Relaxed structures: P42/mmc PtS(100) on P-3m1 CaZn2As2(0001)

4 cells of PtS(100) on 6 of CaZn2As2(0001), with [010] along [1-100]; the film is strained by +3.0% and +1.3% in the plane and −1.8% along its normal. The learned potential PET-MAD placed the film on the substrate, for up to three pairs of terminations. DFT then relaxed up to 6 Å on each side of the interface, with the rest of the substrate held and the rest of the film rigid, and the same atoms of each slab alone.

The interface (48 As, 24 Ca, 56 Pt, 56 S and 48 Zn atoms), relaxed in r2SCAN+rVV10:
232
Lattice="0 7.1596 0 -12.4007 0 0 0 0 64" pbc="T T F"
Zn -10.334 1.195 6.851
Zn -6.2 1.195 6.851
Zn -2.067 1.195 6.851
Zn -8.267 4.774 6.851
Zn -4.133 4.774 6.851
Zn 0 4.774 6.851
As -8.27 2.387 7.225
As -4.136 2.387 7.225
As -0.003 2.387 7.225
As -10.337 5.967 7.225
As -6.203 5.967 7.225
As -2.07 5.967 7.225
Ca -12.398 0.005 9.165
Ca -8.265 0.005 9.165
Ca -4.131 0.005 9.165
Ca -10.332 3.585 9.165
Ca -6.198 3.585 9.165
Ca -2.064 3.585 9.165
As -10.334 1.193 10.966
As -6.2 1.193 10.966
As -2.067 1.193 10.966
As -8.267 4.773 10.966
As -4.134 4.773 10.966
As 0 4.773 10.966
Zn -8.267 2.386 11.733
Zn -4.134 2.386 11.733
Zn 0 2.386 11.733
Zn -10.334 5.966 11.733
Zn -6.2 5.966 11.733
Zn -2.067 5.966 11.733
Zn -10.334 1.193 13.547
Zn -6.2 1.193 13.547
Zn -2.067 1.193 13.547
Zn -8.267 4.773 13.547
Zn -4.134 4.773 13.547
Zn 0 4.773 13.547
As -8.267 2.386 14.319
As -4.134 2.386 14.319
As 0 2.386 14.319
As -10.334 5.966 14.319
As -6.2 5.966 14.319
As -2.067 5.966 14.319
Ca -8.267 0 16.122
Ca -4.134 0 16.122
Ca 0 0 16.122
Ca -10.334 3.58 16.122
Ca -6.2 3.58 16.122
Ca -2.067 3.58 16.122
As -10.334 1.193 17.924
As -6.2 1.193 17.924
As -2.067 1.193 17.924
As -8.267 4.773 17.924
As -4.134 4.773 17.924
As 0 4.773 17.924
Zn -8.267 2.386 18.696
Zn -4.134 2.386 18.696
Zn 0 2.386 18.696
Zn -10.334 5.966 18.696
Zn -6.2 5.966 18.696
Zn -2.067 5.966 18.696
Zn -10.334 1.193 20.51
Zn -6.2 1.193 20.51
Zn -2.067 1.193 20.51
Zn -8.267 4.773 20.51
Zn -4.134 4.773 20.51
Zn 0 4.773 20.51
As -8.267 2.386 21.282
As -4.134 2.386 21.282
As 0 2.386 21.282
As -10.334 5.966 21.282
As -6.2 5.966 21.282
As -2.067 5.966 21.282
Ca -8.267 0 23.084
Ca -4.134 0 23.084
Ca 0 0 23.084
Ca -10.334 3.58 23.084
Ca -6.2 3.58 23.084
Ca -2.067 3.58 23.084
As -10.334 1.193 24.886
As -6.2 1.193 24.886
As -2.067 1.193 24.886
As -8.267 4.773 24.886
As -4.134 4.773 24.886
As 0 4.773 24.886
Zn -8.267 2.386 25.659
Zn -4.134 2.386 25.659
Zn 0 2.386 25.659
Zn -10.334 5.966 25.659
Zn -6.2 5.966 25.659
Zn -2.067 5.966 25.659
Zn -10.334 1.193 27.473
Zn -6.2 1.193 27.473
Zn -2.067 1.193 27.473
Zn -8.267 4.773 27.473
Zn -4.134 4.773 27.473
Zn 0 4.773 27.473
As -12.397 2.385 28.23
As -8.267 2.376 28.249
As -4.137 2.385 28.23
As -10.322 5.941 28.233
As -6.211 5.941 28.233
As -2.066 6.002 28.202
Ca -2.065 3.721 29.922
Ca -12.29 7.128 29.993
Ca -4.242 7.127 29.993
Ca -10.329 3.537 30.139
Ca -6.201 3.537 30.139
Ca -8.265 7.085 30.121
As -2.066 1.35 31.458
As -10.337 1.111 31.871
As -6.192 1.11 31.872
As -4.056 4.692 31.959
As -0.071 4.694 31.956
As -8.264 4.779 32.032
Zn -2.065 6.21 32.209
Zn -8.265 2.355 32.431
Zn -12.217 2.299 32.852
Zn -4.312 2.297 32.855
Zn -10.402 5.937 32.857
Zn -6.125 5.937 32.859
Pt -2.06 4.149 33.622
Pt -2.062 1.072 33.772
S -9.846 0.54 35.329
S -6.672 0.539 35.329
S -9.877 4.101 35.296
S -6.64 4.101 35.295
S -3.634 0.542 35.444
S -0.484 0.543 35.441
S -3.615 4.126 35.373
S -0.502 4.127 35.371
Pt -11.369 5.907 35.4
Pt -5.149 5.907 35.402
Pt -11.406 2.326 35.466
Pt -5.112 2.325 35.468
Pt -8.258 0.49 37.001
Pt -8.258 4.108 36.95
Pt -2.058 0.492 37.115
Pt -2.058 4.119 37.063
S -9.822 0.5 38.728
S -6.693 0.499 38.728
Pt -11.347 2.292 38.74
Pt -5.168 2.292 38.739
S -9.813 4.083 38.709
S -6.702 4.083 38.709
S -3.656 0.498 38.786
S -0.458 0.499 38.785
S -3.646 4.084 38.763
S -0.469 4.085 38.763
Pt -11.346 5.87 38.761
Pt -5.169 5.87 38.761
Pt -8.258 0.5 40.453
Pt -2.057 0.5 40.453
Pt -8.258 4.08 40.453
Pt -2.057 4.08 40.453
S -9.836 0.496 42.159
S -6.68 0.496 42.16
S -3.636 0.496 42.159
S -0.479 0.496 42.16
Pt -11.358 2.285 42.159
Pt -5.157 2.285 42.159
S -9.836 4.076 42.159
S -6.68 4.076 42.16
S -3.636 4.076 42.159
S -0.479 4.076 42.16
Pt -11.358 5.865 42.159
Pt -5.157 5.865 42.159
Pt -8.258 0.5 43.865
Pt -2.057 0.5 43.865
Pt -8.258 4.08 43.865
Pt -2.057 4.08 43.865
S -9.836 0.496 45.572
S -6.68 0.496 45.572
S -3.636 0.496 45.572
S -0.479 0.496 45.572
Pt -11.358 2.285 45.571
Pt -5.157 2.285 45.571
S -9.836 4.076 45.572
S -6.68 4.076 45.572
S -3.636 4.076 45.572
S -0.479 4.076 45.572
Pt -11.358 5.865 45.571
Pt -5.157 5.865 45.571
Pt -8.258 0.5 47.278
Pt -2.057 0.5 47.278
Pt -8.258 4.08 47.278
Pt -2.057 4.08 47.278
S -9.836 0.496 48.984
S -6.68 0.496 48.984
S -3.636 0.496 48.984
S -0.479 0.496 48.984
Pt -11.358 2.285 48.983
Pt -5.157 2.285 48.983
S -9.836 4.076 48.984
S -6.68 4.076 48.984
S -3.636 4.076 48.984
S -0.479 4.076 48.984
Pt -11.358 5.865 48.983
Pt -5.157 5.865 48.983
Pt -8.258 0.5 50.69
Pt -2.057 0.5 50.69
Pt -8.258 4.08 50.69
Pt -2.057 4.08 50.69
S -9.859 0.5 52.353
S -6.659 0.5 52.355
S -3.621 0.5 52.405
S -0.498 0.5 52.411
Pt -11.376 2.289 52.372
Pt -5.143 2.289 52.373
S -9.859 4.08 52.353
S -6.659 4.08 52.355
S -3.621 4.08 52.405
S -0.498 4.08 52.411
Pt -11.376 5.869 52.372
Pt -5.143 5.869 52.373
Pt -8.261 0.501 54.039
Pt -8.261 4.081 54.039
Pt -2.064 0.501 54.151
Pt -2.064 4.081 54.151
Pt -11.349 2.289 55.637
Pt -5.18 2.291 55.636
Pt -11.349 5.868 55.637
Pt -5.18 5.871 55.636
S -9.884 0.498 55.681
S -6.646 0.503 55.687
S -9.884 4.078 55.681
S -6.646 4.083 55.687
S -3.68 0.502 55.801
S -0.45 0.498 55.803
S -3.68 4.082 55.801
S -0.45 4.078 55.803
Pt -8.268 0.493 57.218
Pt -8.268 4.073 57.218

The strained slab of P42/mmc PtS(100) alone (56 Pt and 56 S atoms), relaxed in r2SCAN+rVV10:
112
Lattice="0 7.1596 0 -12.4007 0 0 0 0 38.4" pbc="T T F"
Pt -2.05 4.183 7.508
Pt -2.049 6.875 7.705
S -9.885 0.508 8.947
S -6.615 0.508 8.948
S -9.869 4.081 8.923
S -6.631 4.08 8.924
Pt -11.403 2.297 9.013
Pt -5.096 2.297 9.013
S -3.635 0.496 9.074
S -0.464 0.497 9.075
S -3.661 4.075 9.084
S -0.438 4.075 9.084
Pt -11.396 5.879 9.125
Pt -5.104 5.878 9.126
Pt -8.25 0.526 10.589
Pt -8.25 4.064 10.587
Pt -2.05 0.548 10.745
Pt -2.05 4.037 10.72
S -9.802 4.082 12.348
S -6.699 4.082 12.348
S -9.802 0.507 12.352
S -6.698 0.507 12.352
S -3.65 0.51 12.425
S -0.449 0.51 12.425
Pt -11.332 2.294 12.41
Pt -5.168 2.294 12.41
S -3.647 4.078 12.42
S -0.452 4.078 12.42
Pt -11.335 5.874 12.38
Pt -5.165 5.874 12.38
Pt -8.25 0.501 14.092
Pt -2.05 0.501 14.092
Pt -8.25 4.081 14.092
Pt -2.05 4.081 14.092
S -9.829 0.497 15.798
S -6.672 0.497 15.799
S -3.629 0.497 15.798
S -0.472 0.497 15.799
Pt -11.35 2.286 15.798
Pt -5.15 2.286 15.798
S -9.829 4.077 15.798
S -6.672 4.077 15.799
S -3.629 4.077 15.798
S -0.472 4.077 15.799
Pt -11.35 5.866 15.798
Pt -5.15 5.866 15.798
Pt -8.25 0.501 17.504
Pt -2.05 0.501 17.504
Pt -8.25 4.081 17.504
Pt -2.05 4.081 17.504
S -9.829 0.497 19.21
S -6.672 0.497 19.211
S -3.629 0.497 19.21
S -0.472 0.497 19.211
Pt -11.35 2.286 19.21
Pt -5.15 2.286 19.21
S -9.829 4.077 19.21
S -6.672 4.077 19.211
S -3.629 4.077 19.21
S -0.472 4.077 19.211
Pt -11.35 5.866 19.21
Pt -5.15 5.866 19.21
Pt -8.25 0.501 20.916
Pt -2.05 0.501 20.916
Pt -8.25 4.081 20.916
Pt -2.05 4.081 20.916
S -9.829 0.497 22.623
S -6.672 0.497 22.623
S -3.629 0.497 22.623
S -0.472 0.497 22.623
Pt -11.35 2.286 22.622
Pt -5.15 2.286 22.622
S -9.829 4.077 22.623
S -6.672 4.077 22.623
S -3.629 4.077 22.623
S -0.472 4.077 22.623
Pt -11.35 5.866 22.622
Pt -5.15 5.866 22.622
Pt -8.25 0.501 24.329
Pt -2.05 0.501 24.329
Pt -8.25 4.081 24.329
Pt -2.05 4.081 24.329
S -9.852 0.501 25.992
S -6.652 0.501 25.994
S -3.614 0.501 26.044
S -0.491 0.501 26.049
Pt -11.369 2.29 26.011
Pt -5.135 2.29 26.012
S -9.852 4.081 25.992
S -6.652 4.081 25.994
S -3.614 4.081 26.044
S -0.491 4.081 26.049
Pt -11.369 5.87 26.011
Pt -5.135 5.87 26.012
Pt -8.254 0.502 27.677
Pt -8.254 4.082 27.677
Pt -2.056 0.502 27.79
Pt -2.056 4.082 27.79
S -9.876 0.499 29.32
S -6.639 0.504 29.326
Pt -11.341 2.289 29.276
Pt -5.172 2.292 29.275
S -9.876 4.079 29.32
S -6.639 4.084 29.326
Pt -11.341 5.869 29.276
Pt -5.172 5.872 29.275
S -3.673 0.502 29.44
S -0.443 0.499 29.442
S -3.673 4.082 29.44
S -0.443 4.079 29.442
Pt -8.261 0.494 30.857
Pt -8.261 4.074 30.857

The interface (48 As, 24 Ca, 56 Pt, 56 S and 48 Zn atoms), relaxed in r2SCAN+rVV10:
232
Lattice="0 7.1596 0 -12.4007 0 0 0 0 64.8" pbc="T T F"
Zn -10.334 1.195 6.668
Zn -6.2 1.195 6.668
Zn -2.067 1.195 6.668
Zn -8.267 4.774 6.668
Zn -4.133 4.774 6.668
Zn 0 4.774 6.668
As -8.27 2.387 7.042
As -4.136 2.387 7.042
As -0.003 2.387 7.042
As -10.337 5.967 7.042
As -6.203 5.967 7.042
As -2.07 5.967 7.042
Ca -12.398 0.005 8.982
Ca -8.265 0.005 8.982
Ca -4.131 0.005 8.982
Ca -10.332 3.585 8.982
Ca -6.198 3.585 8.982
Ca -2.064 3.585 8.982
As -10.334 1.193 10.783
As -6.2 1.193 10.783
As -2.067 1.193 10.783
As -8.267 4.773 10.783
As -4.134 4.773 10.783
As 0 4.773 10.783
Zn -8.267 2.386 11.55
Zn -4.134 2.386 11.55
Zn 0 2.386 11.55
Zn -10.334 5.966 11.55
Zn -6.2 5.966 11.55
Zn -2.067 5.966 11.55
Zn -10.334 1.193 13.364
Zn -6.2 1.193 13.364
Zn -2.067 1.193 13.364
Zn -8.267 4.773 13.364
Zn -4.134 4.773 13.364
Zn 0 4.773 13.364
As -8.267 2.386 14.137
As -4.134 2.386 14.137
As 0 2.386 14.137
As -10.334 5.966 14.137
As -6.2 5.966 14.137
As -2.067 5.966 14.137
Ca -8.267 0 15.939
Ca -4.134 0 15.939
Ca 0 0 15.939
Ca -10.334 3.58 15.939
Ca -6.2 3.58 15.939
Ca -2.067 3.58 15.939
As -10.334 1.193 17.741
As -6.2 1.193 17.741
As -2.067 1.193 17.741
As -8.267 4.773 17.741
As -4.134 4.773 17.741
As 0 4.773 17.741
Zn -8.267 2.386 18.513
Zn -4.134 2.386 18.513
Zn 0 2.386 18.513
Zn -10.334 5.966 18.513
Zn -6.2 5.966 18.513
Zn -2.067 5.966 18.513
Zn -10.334 1.193 20.327
Zn -6.2 1.193 20.327
Zn -2.067 1.193 20.327
Zn -8.267 4.773 20.327
Zn -4.134 4.773 20.327
Zn 0 4.773 20.327
As -8.267 2.386 21.099
As -4.134 2.386 21.099
As 0 2.386 21.099
As -10.334 5.966 21.099
As -6.2 5.966 21.099
As -2.067 5.966 21.099
Ca -8.267 0 22.901
Ca -4.134 0 22.901
Ca 0 0 22.901
Ca -10.334 3.58 22.901
Ca -6.2 3.58 22.901
Ca -2.067 3.58 22.901
As -10.334 1.193 24.703
As -6.2 1.193 24.703
As -2.067 1.193 24.703
As -8.267 4.773 24.703
As -4.134 4.773 24.703
As 0 4.773 24.703
Zn -8.267 2.386 25.476
Zn -4.134 2.386 25.476
Zn 0 2.386 25.476
Zn -10.334 5.966 25.476
Zn -6.2 5.966 25.476
Zn -2.067 5.966 25.476
Zn -10.334 1.193 27.29
Zn -6.2 1.193 27.29
Zn -2.067 1.193 27.29
Zn -8.267 4.773 27.29
Zn -4.134 4.773 27.29
Zn 0 4.773 27.29
As -12.397 2.387 28.026
As -4.145 2.381 28.036
As -10.322 5.96 28.03
As -2.07 5.968 28.024
As -8.262 2.379 28.054
As -6.203 5.957 28.053
Ca -2.089 3.59 29.823
Ca -12.369 7.147 29.825
Ca -10.322 3.593 29.882
Ca -6.208 3.559 29.909
Ca -8.258 7.125 29.901
Ca -4.148 7.152 29.872
As -2.036 1.18 31.513
As -10.279 1.167 31.625
As -0.037 4.751 31.564
As -4.172 4.755 31.712
As -6.145 1.195 31.937
As -8.327 4.782 31.926
Zn -12.348 2.332 32.204
Zn -8.256 2.372 32.219
Zn -6.221 5.943 32.235
Zn -2.112 5.958 32.235
Zn -4.013 2.394 32.289
Zn -10.452 5.996 32.408
S -11.606 6.393 34.639
S -2.258 2.818 34.668
S -11.635 2.867 34.658
S -2.224 6.439 34.66
Pt -0.711 1.064 34.764
Pt -0.752 4.627 34.837
Pt -10.086 2.762 36.276
Pt -3.769 2.765 36.304
Pt -10.084 6.421 36.286
Pt -3.801 6.422 36.267
Pt -0.731 1.003 37.844
Pt -0.743 4.585 37.791
S -11.609 2.794 37.927
S -8.442 2.781 37.925
S -5.442 2.782 37.933
S -2.254 2.796 37.947
S -11.614 6.372 37.928
S -8.436 6.368 37.932
S -5.433 6.368 37.922
S -2.269 6.374 37.921
Pt -6.939 0.994 38.016
Pt -6.938 4.574 37.991
Pt -10.04 2.792 39.622
Pt -3.841 2.79 39.627
Pt -10.042 6.358 39.622
Pt -3.838 6.363 39.62
Pt -6.939 0.992 41.338
Pt -0.739 0.992 41.338
S -11.619 2.783 41.338
S -8.462 2.783 41.339
S -5.418 2.783 41.338
S -2.262 2.783 41.339
Pt -6.939 4.572 41.338
Pt -0.739 4.572 41.338
S -11.619 6.363 41.338
S -8.462 6.363 41.339
S -5.418 6.363 41.338
S -2.262 6.363 41.339
Pt -10.04 2.787 43.044
Pt -3.84 2.787 43.044
Pt -10.04 6.367 43.044
Pt -3.84 6.367 43.044
Pt -6.939 0.992 44.75
Pt -0.739 0.992 44.75
S -11.619 2.783 44.751
S -8.462 2.783 44.751
S -5.418 2.783 44.751
S -2.262 2.783 44.751
Pt -6.939 4.572 44.75
Pt -0.739 4.572 44.75
S -11.619 6.363 44.751
S -8.462 6.363 44.751
S -5.418 6.363 44.751
S -2.262 6.363 44.751
Pt -10.04 2.787 46.457
Pt -3.84 2.787 46.457
Pt -10.04 6.367 46.457
Pt -3.84 6.367 46.457
Pt -6.939 0.992 48.162
Pt -0.739 0.992 48.162
S -11.619 2.783 48.163
S -8.462 2.783 48.163
S -5.418 2.783 48.163
S -2.262 2.783 48.163
Pt -6.939 4.572 48.162
Pt -0.739 4.572 48.162
S -11.619 6.363 48.163
S -8.462 6.363 48.163
S -5.418 6.363 48.163
S -2.262 6.363 48.163
Pt -10.04 2.787 49.869
Pt -3.84 2.787 49.869
Pt -10.04 6.367 49.869
Pt -3.84 6.367 49.869
Pt -6.939 0.992 51.575
Pt -0.739 0.992 51.575
S -11.619 2.783 51.575
S -8.462 2.783 51.575
S -5.418 2.783 51.575
S -2.262 2.783 51.575
Pt -6.939 4.572 51.575
Pt -0.739 4.572 51.575
S -11.619 6.363 51.575
S -8.462 6.363 51.575
S -5.418 6.363 51.575
S -2.262 6.363 51.575
Pt -10.049 2.785 53.275
Pt -3.834 2.784 53.275
Pt -10.049 6.364 53.275
Pt -3.834 6.364 53.275
Pt -0.747 0.993 54.935
S -8.442 2.783 54.927
S -5.439 2.783 54.929
Pt -0.747 4.573 54.935
S -8.442 6.363 54.927
S -5.439 6.363 54.929
Pt -6.941 0.993 54.965
S -11.642 2.783 54.989
S -2.251 2.784 54.995
Pt -6.941 4.573 54.965
S -11.642 6.363 54.989
S -2.251 6.364 54.995
Pt -9.931 2.785 56.602
Pt -3.956 2.786 56.611
Pt -9.931 6.365 56.602
Pt -3.956 6.366 56.611
Pt -6.948 1 58.155
Pt -6.948 4.579 58.155
S -8.44 2.788 58.281
S -5.458 2.789 58.281
S -8.44 6.368 58.281
S -5.458 6.369 58.281

The strained slab of P42/mmc PtS(100) alone (56 Pt and 56 S atoms), relaxed in r2SCAN+rVV10:
112
Lattice="0 7.1596 0 -12.4007 0 0 0 0 38.4" pbc="T T F"
S -11.619 2.755 7.387
S -2.203 2.754 7.386
S -11.62 6.334 7.387
S -2.202 6.334 7.387
Pt -0.71 0.965 7.578
Pt -0.711 4.544 7.578
Pt -10.106 2.754 9.03
Pt -3.717 2.755 9.029
Pt -10.106 6.334 9.03
Pt -3.717 6.334 9.029
Pt -0.711 0.965 10.52
Pt -0.711 4.544 10.52
S -11.593 2.755 10.676
S -8.414 2.755 10.668
S -5.407 2.754 10.668
S -2.23 2.754 10.675
S -11.593 6.334 10.676
S -8.414 6.333 10.668
S -5.408 6.335 10.668
S -2.23 6.334 10.675
Pt -6.911 0.965 10.759
Pt -6.91 4.544 10.759
Pt -10.009 2.754 12.367
Pt -3.812 2.753 12.367
Pt -10.009 6.334 12.367
Pt -3.812 6.333 12.367
Pt -6.91 0.962 14.082
Pt -0.71 0.962 14.082
S -11.59 2.753 14.082
S -8.433 2.753 14.082
S -5.389 2.753 14.082
S -2.233 2.753 14.082
Pt -6.91 4.542 14.082
Pt -0.71 4.542 14.082
S -11.59 6.332 14.082
S -8.433 6.332 14.082
S -5.389 6.332 14.082
S -2.233 6.332 14.082
Pt -10.011 2.757 15.788
Pt -3.811 2.757 15.788
Pt -10.011 6.337 15.788
Pt -3.811 6.337 15.788
Pt -6.91 0.962 17.494
Pt -0.71 0.962 17.494
S -11.59 2.753 17.494
S -8.433 2.753 17.495
S -5.389 2.753 17.494
S -2.233 2.753 17.495
Pt -6.91 4.542 17.494
Pt -0.71 4.542 17.494
S -11.59 6.332 17.494
S -8.433 6.332 17.495
S -5.389 6.332 17.494
S -2.233 6.332 17.495
Pt -10.011 2.757 19.2
Pt -3.811 2.757 19.2
Pt -10.011 6.337 19.2
Pt -3.811 6.337 19.2
Pt -6.91 0.962 20.906
Pt -0.71 0.962 20.906
S -11.59 2.753 20.906
S -8.433 2.753 20.907
S -5.389 2.753 20.906
S -2.233 2.753 20.907
Pt -6.91 4.542 20.906
Pt -0.71 4.542 20.906
S -11.59 6.332 20.906
S -8.433 6.332 20.907
S -5.389 6.332 20.906
S -2.233 6.332 20.907
Pt -10.011 2.757 22.613
Pt -3.811 2.757 22.613
Pt -10.011 6.337 22.613
Pt -3.811 6.337 22.613
Pt -6.91 0.962 24.318
Pt -0.71 0.962 24.318
S -11.59 2.753 24.319
S -8.433 2.753 24.319
S -5.389 2.753 24.319
S -2.233 2.753 24.319
Pt -6.91 4.542 24.318
Pt -0.71 4.542 24.318
S -11.59 6.332 24.319
S -8.433 6.332 24.319
S -5.389 6.332 24.319
S -2.233 6.332 24.319
Pt -10.02 2.754 26.019
Pt -3.805 2.754 26.019
Pt -10.02 6.334 26.019
Pt -3.805 6.334 26.019
Pt -6.912 0.963 27.709
Pt -0.718 0.963 27.678
S -11.613 2.753 27.733
S -8.413 2.753 27.67
S -5.41 2.753 27.672
S -2.221 2.754 27.738
Pt -6.912 4.543 27.709
Pt -0.718 4.542 27.678
S -11.613 6.333 27.733
S -8.413 6.333 27.67
S -5.41 6.333 27.672
S -2.221 6.333 27.738
Pt -9.902 2.755 29.346
Pt -9.902 6.335 29.346
Pt -3.927 2.756 29.355
Pt -3.927 6.335 29.355
Pt -6.919 0.969 30.898
Pt -6.919 4.549 30.898
S -8.411 2.758 31.024
S -5.429 2.759 31.024
S -8.411 6.338 31.024
S -5.429 6.339 31.024
